Relaxed surfaces of MoCrB2 (I41md)

Miller indices refer to the conventional cell with roughly a = 3.0 Å, c = 16.1 Å. A slab's termination, or an adsorbate's site, needn't be the most stable one. Unless it was free, the lattice is the bulk crystal's, which may come from another functional.

A (112) slab (24 B, 12 Cr and 12 Mo atoms), relaxed in LDA with the first 16 atoms held:
48
Lattice="4.2217 0 0 0 8.3727 0 0 0 25.5645" pbc="T T F"
B 3.166 3.009 11.375
B 0 7.196 11.375
Mo 1.055 3.73 11.563
Mo 2.111 7.916 11.563
Cr 0 1.199 11.994
Cr 3.166 5.386 11.994
B 2.111 1.783 12.146
B 1.055 5.969 12.146
B 1.055 2.477 13.418
B 2.111 6.664 13.418
Mo 3.166 3.198 13.606
Mo 0 7.384 13.606
Cr 2.111 0.667 14.037
Cr 1.055 4.853 14.037
B 0 1.251 14.189
B 3.166 5.437 14.189
B 4.22 0.04 7.316
B 3.168 4.226 7.316
Mo 2.133 0.671 7.605
Mo 1.034 4.857 7.605
B 2.124 2.93 7.833
B 1.042 7.116 7.833
Cr 4.218 2.291 7.991
Cr 3.17 6.478 7.991
B 1.066 3.551 9.324
B 2.1 7.738 9.324
Mo 0.016 0.095 9.563
Mo 3.15 4.282 9.563
Cr 2.134 1.734 9.885
Cr 1.032 5.92 9.885
B 0.017 2.329 10.098
B 3.149 6.515 10.098
B 3.164 1.946 15.477
B 0.002 6.133 15.477
Mo 1.043 2.673 15.691
Mo 2.123 6.859 15.691
Cr 0.028 0.123 16.002
Cr 3.138 4.31 16.002
B 2.1 0.745 16.218
B 1.067 4.931 16.218
Mo 3.178 2.115 17.67
Mo 4.21 6.301 17.67
B 1.065 1.415 17.809
B 2.101 5.601 17.809
Cr 1.049 3.755 17.873
Cr 2.117 7.942 17.873
B 0 0.119 18.194
B 3.166 4.305 18.194

A (110) slab (20 B, 10 Cr and 10 Mo atoms), relaxed in LDA:
40
Lattice="4.2217 0 0 -2.1109 8.1022 0 0 0 24.0789" pbc="T T F"
B 1.056 4.544 7.295
B -1.046 7.495 7.331
Mo -1.068 5.272 7.397
Cr 1.055 6.86 7.523
B 2.12 0.535 8.065
B 0.008 3.445 8.149
Mo 0.008 1.153 8.363
Cr 2.098 2.908 8.448
B -1.036 4.462 9.406
Mo 1.046 5.257 9.434
Cr -1.037 6.889 9.441
B 1.033 7.574 9.428
B 0.004 0.442 10.432
Mo 2.099 1.178 10.428
Cr 0.007 2.887 10.451
B 2.113 3.492 10.457
B 1.056 4.482 11.536
Mo -1.06 5.237 11.522
Cr 1.052 6.926 11.509
B -1.065 7.544 11.521
B 2.111 0.431 12.543
Mo -0.005 1.186 12.557
Cr 2.107 2.875 12.57
B -0.009 3.493 12.558
B -1.052 4.493 13.647
Cr -1.048 6.938 13.628
B 1.058 7.543 13.622
Mo 1.044 5.23 13.651
Mo 2.101 1.206 14.645
Cr 0.018 2.838 14.638
B 0.02 0.411 14.673
B 2.089 3.523 14.651
Cr 1.043 6.959 15.631
Mo -1.047 5.204 15.716
B -1.048 7.496 15.93
B 1.065 4.586 16.014
Cr 2.11 2.809 16.556
Mo -0.013 1.221 16.682
B 0.01 3.444 16.748
B 2.111 0.493 16.784

A (001) slab (8 B, 4 Cr and 4 Mo atoms), relaxed in LDA with the first 6 atoms held:
16
Lattice="2.9852 0 0 0 2.9852 0 0 0 29.0737" pbc="T T F"
B 0 0 11.944
B 1.493 0 12.937
Mo 0 1.493 13.681
Cr 1.493 0 15.392
B 0 1.493 15.995
B 0 0 16.988
Cr 0 1.493 7.413
B 1.493 0 7.802
B 1.493 1.493 8.842
Mo 0 0 9.643
Cr 1.493 1.493 11.326
Mo 1.493 1.493 17.74
Cr 0 0 19.406
B 1.493 1.493 20.062
B 0 1.493 21.033
Mo 1.493 0 21.697

A (114) slab (24 B, 12 Cr and 12 Mo atoms), relaxed in LDA with the first 18 atoms held:
48
Lattice="4.2217 0 0 2.1109 9.1361 0 0 0 25.3533" pbc="T T F"
B 2.111 0.171 10.575
B 4.222 5.619 11.034
Cr 3.166 3.716 11.233
Mo 2.111 6.28 11.378
B 1.055 4.251 11.511
B 1.055 0.563 11.97
Cr 4.222 7.797 12.169
Mo 3.166 1.224 12.314
B 2.111 8.332 12.447
B 2.111 4.644 12.906
Cr 1.055 2.741 13.105
Mo 4.222 5.304 13.25
B 3.166 3.276 13.383
B 5.277 8.724 13.842
Cr 2.111 6.821 14.041
Mo 1.055 0.248 14.186
B 4.222 7.356 14.319
B 4.222 3.668 14.778
B 4.248 7.666 7.342
Cr 3.215 5.776 7.683
B 5.267 6.3 7.696
Mo 2.153 8.231 7.757
B 1.051 2.588 8.238
Cr 2.086 0.586 8.509
B 4.208 1.246 8.514
Mo 3.129 3.198 8.628
B 2.083 6.594 9.18
Cr 5.259 4.689 9.267
Mo 4.233 7.264 9.564
B 3.155 5.231 9.654
B 3.168 1.558 10.071
Cr 2.111 8.784 10.255
Mo 1.038 2.206 10.458
Cr 3.133 1.764 14.913
Mo 2.114 4.311 15.148
B 1.06 2.307 15.248
B 3.162 7.748 15.721
Cr 4.255 5.843 15.823
Mo 5.254 8.423 16.138
B 2.102 6.401 16.157
Cr 1.019 0.809 16.65
B 2.082 2.617 16.947
Mo 4.196 3.325 16.961
B 3.153 1.298 17.096
Cr 2.15 4.871 17.513
B 5.275 6.653 17.647
Mo 3.195 7.333 17.835
B 4.219 5.343 17.954
